Relaxed structures: In0.6875Ga0.3125As/Al0.5625Ga0.4375As0.625Sb0.375 on In0.25Ga0.75As(001)

Each layer is strained to the substrate's lattice, and an alloy is one quasirandom cell.

Bulk Al0.5625Ga0.4375As0.625Sb0.375, strained in its (001) plane (9 Al, 10 As, 7 Ga and 6 Sb atoms), relaxed in r2SCAN+rVV10:
32
Lattice="8.1459 0 0 0 8.1459 0 0 0 11.8254" pbc="T T T"
Al 3.968 4.19 0.7
Al 3.971 8.032 0.706
Al 0.125 0 0.839
Ga 0.106 4.07 0.814
As 2.08 4.11 2.271
Sb 6.081 4.114 2.25
As 2.091 8.113 2.291
Sb 6.079 8.109 2.262
Ga 2.133 2.048 3.654
Al 5.98 2.044 3.81
Al 2.049 6.104 3.754
Al 6.118 6.106 3.927
Sb 0.031 2.037 5.225
As 4.022 2.036 5.239
As 0.047 6.113 5.233
As 4.041 6.108 5.23
Ga 4.052 4.078 6.632
Al 4.053 8.138 6.634
Ga 0.016 4.171 6.723
Al 0.015 8.035 6.74
As 2.065 4.109 8.075
As 6.077 4.103 8.073
As 2.067 8.107 8.074
As 6.075 8.114 8.073
Ga 2.042 2.038 9.39
Ga 6.107 2.04 9.444
Ga 2.125 6.106 9.509
Al 5.996 6.109 9.534
Sb 0.037 2.033 11.024
Sb 4.041 2.038 11.022
Sb 0.024 6.109 11.038
As 4.04 6.111 11.019

A superlattice of the two layers (15 Al, 39 As, 15 Ga, 18 In and 9 Sb atoms), relaxed in r2SCAN:
96
Lattice="8.1459 0 0 0 8.1459 0 0 0 36.1826" pbc="T T T"
In 4.04 4.073 0.685
Ga 4.036 8.14 0.697
In 0.042 4.141 0.762
In 0.04 8.09 0.825
As 5.973 0.006 2.21
As 2.066 4.087 2.348
As 6.091 4.072 2.262
As 2.183 8.137 2.296
In 6.047 6.115 3.836
In 2.085 2.036 3.913
In 6.067 2.037 3.866
In 2.11 6.115 3.935
As 8.135 2.027 5.437
As 8.116 6.126 5.391
As 4.091 2.144 5.57
As 4.12 6.015 5.565
In 8.119 4.098 7.018
In 4.1 8.144 7.035
In 8.113 8.128 7.021
Ga 4.101 4.091 7.056
As 2.135 4.169 8.5
As 6.011 4.073 8.594
As 2.032 8.056 8.572
As 6.107 0.008 8.663
Ga 6.067 2.044 10.016
In 2.072 2.052 10.022
Ga 2.077 6.105 10.005
Ga 6.078 6.108 10.004
As 8.145 6.082 11.329
As 8.037 2.066 11.419
As 4.085 6.189 11.456
As 4.176 1.954 11.552
In 8.112 8.125 12.948
In 4.114 4.098 13.021
In 8.103 4.098 13.005
Ga 4.113 8.12 12.986
As 2.124 0.004 14.405
As 2.029 4.069 14.537
As 6.028 8.123 14.519
As 6.116 4.089 14.659
In 2.057 2.001 16.077
In 2.032 6.145 16.06
In 6.096 1.998 16.186
In 6.11 6.145 16.215
As 0.055 2.01 17.741
As 4.005 6.121 17.736
As 4.023 2.021 17.772
As 0.064 6.132 17.762
Ga 0.105 4.062 19.119
Al 3.958 4.09 19.091
Al 3.96 8.122 19.124
Al 0.124 0.006 19.15
As 2.054 4.091 20.62
Sb 6.097 4.098 20.589
Sb 6.102 8.125 20.612
As 2.055 8.129 20.65
Ga 2.099 2.046 22.012
Al 2.041 6.103 22.08
Al 5.994 2.044 22.163
Al 6.117 6.105 22.246
As 4.039 6.106 23.545
Sb 0.021 2.034 23.59
As 4.016 2.034 23.562
As 0.042 6.111 23.557
Ga 4.051 4.078 24.948
Ga 0.014 4.177 25.049
Al 4.052 8.133 24.953
Al 0.012 8.024 25.071
As 2.065 4.109 26.387
As 6.074 4.104 26.386
As 2.066 8.102 26.394
As 6.072 8.109 26.393
Ga 2.04 2.041 27.701
Ga 6.107 2.042 27.751
Ga 2.119 6.098 27.821
Al 5.998 6.102 27.841
Sb 0.035 2.044 29.334
Sb 4.044 2.041 29.321
As 4.042 6.1 29.309
Sb 0.019 6.093 29.351
Al 3.978 4.191 30.821
Al 3.98 8.023 30.798
Al 0.128 8.143 30.945
Ga 0.101 4.066 30.976
As 2.106 4.112 32.401
Sb 6.059 4.115 32.409
As 2.104 8.101 32.366
Sb 6.08 8.101 32.35
Ga 2.166 2.016 33.734
Al 5.949 2.007 33.921
Al 2.067 6.129 33.862
Al 6.111 6.139 34.058
Sb 0.043 2.022 35.233
As 0.066 6.134 35.291
As 4.008 1.938 35.363
As 4.035 6.206 35.364
